Relaxed structures: RbH2SI

In RbH2SI, every Rb atom was replaced by Na, K or Cs. Each began in the structure of RbH2SI, and the atoms and the lattice relaxed within its symmetry.

RbH2SI (Pmma), relaxed in r2SCAN+SOC (our DFT code):
{"group": "Pmma", "cell": {"a": 10.022, "b": 5.205, "c": 6.378}, "sites": [["H", "4k", 0.25, 0.1882, 0.4685], ["I", "2f", 0.25, 0.5, 0.1088], ["Rb", "2a", 0, 0, 0], ["S", "2e", 0.25, 0, 0.615]]}

RbH2SI (Pmma), relaxed in mBEEF (VASP):
{"group": "Pmma", "cell": {"a": 9.922, "b": 5.199, "c": 6.741}, "sites": [["H", "4k", 0.25, 0.1875, 0.4863], ["I", "2f", 0.25, 0.5, 0.1231], ["Rb", "2a", 0, 0, 0], ["S", "2e", 0.25, 0, 0.6229]]}

RbH2SI (Pmma), relaxed in HSE06 (VASP):
{"group": "Pmma", "cell": {"a": 10.015, "b": 5.165, "c": 6.618}, "sites": [["H", "4k", 0.25, 0.1892, 0.4841], ["I", "2f", 0.25, 0.5, 0.1297], ["Rb", "2a", 0, 0, 0], ["S", "2e", 0.25, 0, 0.6244]]}

NaH2SI (Pmma), relaxed in PBEsol (our DFT code):
{"group": "Pmma", "cell": {"a": 8.153, "b": 4.515, "c": 6.365}, "sites": [["H", "4k", 0.25, 0.2172, 0.5265], ["I", "2f", 0.25, 0.5, 0.1648], ["Na", "2a", 0, 0, 0], ["S", "2e", 0.25, 0, 0.6778]]}

NaH2SI (Pmma), relaxed in r2SCAN+SOC (our DFT code):
{"group": "Pmma", "cell": {"a": 8.042, "b": 4.538, "c": 6.662}, "sites": [["H", "4k", 0.25, 0.2144, 0.5379], ["I", "2f", 0.25, 0.5, 0.1622], ["Na", "2a", 0, 0, 0], ["S", "2e", 0.25, 0, 0.6787]]}

NaH2SI (Pmma), relaxed in mBEEF (VASP):
{"group": "Pmma", "cell": {"a": 7.971, "b": 4.481, "c": 6.981}, "sites": [["H", "4k", 0.25, 0.2161, 0.5489], ["I", "2f", 0.25, 0.5, 0.1555], ["Na", "2a", 0, 0, 0], ["S", "2e", 0.25, 0, 0.6811]]}

NaH2SI (Pmma), relaxed in HSE06 (VASP):
{"group": "Pmma", "cell": {"a": 8.189, "b": 4.573, "c": 6.676}, "sites": [["H", "4k", 0.25, 0.2126, 0.5368], ["I", "2f", 0.25, 0.5, 0.1559], ["Na", "2a", 0, 0, 0], ["S", "2e", 0.25, 0, 0.6762]]}

KH2SI (Pmma), relaxed in PBEsol (our DFT code):
{"group": "Pmma", "cell": {"a": 9.46, "b": 4.916, "c": 6.226}, "sites": [["H", "4k", 0.25, 0.2006, 0.4853], ["I", "2f", 0.25, 0.5, 0.1333], ["K", "2a", 0, 0, 0], ["S", "2e", 0.25, 0, 0.6395]]}

KH2SI (Pmma), relaxed in r2SCAN+SOC (our DFT code):
{"group": "Pmma", "cell": {"a": 9.401, "b": 4.952, "c": 6.574}, "sites": [["H", "4k", 0.25, 0.197, 0.4998], ["I", "2f", 0.25, 0.5, 0.1357], ["K", "2a", 0, 0, 0], ["S", "2e", 0.25, 0, 0.6423]]}

KH2SI (Pmma), relaxed in mBEEF (VASP):
{"group": "Pmma", "cell": {"a": 9.276, "b": 4.971, "c": 6.855}, "sites": [["H", "4k", 0.25, 0.1957, 0.5091], ["I", "2f", 0.25, 0.5, 0.139], ["K", "2a", 0, 0, 0], ["S", "2e", 0.25, 0, 0.6436]]}

KH2SI (Pmma), relaxed in HSE06 (VASP):
{"group": "Pmma", "cell": {"a": 9.464, "b": 4.98, "c": 6.647}, "sites": [["H", "4k", 0.25, 0.1958, 0.5009], ["I", "2f", 0.25, 0.5, 0.1374], ["K", "2a", 0, 0, 0], ["S", "2e", 0.25, 0, 0.6408]]}

CsH2SI (Pmma), relaxed in PBEsol (our DFT code):
{"group": "Pmma", "cell": {"a": 10.525, "b": 5.451, "c": 5.709}, "sites": [["Cs", "2a", 0, 0, 0], ["H", "4k", 0.25, 0.184, 0.392], ["I", "2f", 0.25, 0.5, 0.049], ["S", "2e", 0.25, 0, 0.5583]]}

CsH2SI (Pmma), relaxed in r2SCAN+SOC (our DFT code):
{"group": "Pmma", "cell": {"a": 10.653, "b": 5.568, "c": 5.947}, "sites": [["Cs", "2a", 0, 0, 0], ["H", "4k", 0.25, 0.1776, 0.4005], ["I", "2f", 0.25, 0.5, 0.0448], ["S", "2e", 0.25, 0, 0.5567]]}

CsH2SI (Pmma), relaxed in mBEEF (VASP):
{"group": "Pmma", "cell": {"a": 10.717, "b": 5.552, "c": 6.372}, "sites": [["Cs", "2a", 0, 0, 0], ["H", "4k", 0.25, 0.1765, 0.4308], ["I", "2f", 0.25, 0.5, 0.0719], ["S", "2e", 0.25, 0, 0.5748]]}

CsH2SI (Pmma), relaxed in HSE06 (VASP) (doubtful: it relaxed to a cell whose proportions differ from the given one's by over 8%):
{"group": "Pmma", "cell": {"a": 10.665, "b": 5.406, "c": 6.534}, "sites": [["Cs", "2a", 0, 0, 0], ["H", "4k", 0.25, 0.1814, 0.4572], ["I", "2f", 0.25, 0.5, 0.1148], ["S", "2e", 0.25, 0, 0.5991]]}

CsH2SI (Pmma), held on the lattice of RbH2SI, relaxed in r2SCAN (our DFT code):
{"group": "Pmma", "cell": {"a": 10.02, "b": 5.194, "c": 6.4}, "sites": [["Cs", "2a", 0, 0, 0], ["H", "4k", 0.25, 0.189, 0.4525], ["I", "2f", 0.25, 0.5, 0.1189], ["S", "2e", 0.25, 0, 0.5985]]}

CsH2SI (Pmma), held on the lattice of RbH2SI, relaxed in PBEsol (our DFT code):
{"group": "Pmma", "cell": {"a": 9.992, "b": 5.133, "c": 6.078}, "sites": [["Cs", "2a", 0, 0, 0], ["H", "4k", 0.25, 0.1936, 0.4335], ["I", "2f", 0.25, 0.5, 0.1026], ["S", "2e", 0.25, 0, 0.5908]]}

CsH2SI (Pmma), held on the lattice of RbH2SI, relaxed in r2SCAN+SOC (our DFT code):
{"group": "Pmma", "cell": {"a": 10.022, "b": 5.196, "c": 6.396}, "sites": [["Cs", "2a", 0, 0, 0], ["H", "4k", 0.25, 0.189, 0.452], ["I", "2f", 0.25, 0.5, 0.118], ["S", "2e", 0.25, 0, 0.5982]]}

CsH2SI (Pmma), held on the lattice of RbH2SI, relaxed in mBEEF (VASP):
{"group": "Pmma", "cell": {"a": 9.923, "b": 5.2, "c": 6.742}, "sites": [["Cs", "2a", 0, 0, 0], ["H", "4k", 0.25, 0.188, 0.4738], ["I", "2f", 0.25, 0.5, 0.1459], ["S", "2e", 0.25, 0, 0.6102]]}

CsH2SI (Pmma), held on the lattice of RbH2SI, relaxed in HSE06 (VASP):
{"group": "Pmma", "cell": {"a": 10.032, "b": 5.167, "c": 6.611}, "sites": [["Cs", "2a", 0, 0, 0], ["H", "4k", 0.25, 0.1897, 0.4704], ["I", "2f", 0.25, 0.5, 0.1424], ["S", "2e", 0.25, 0, 0.6109]]}
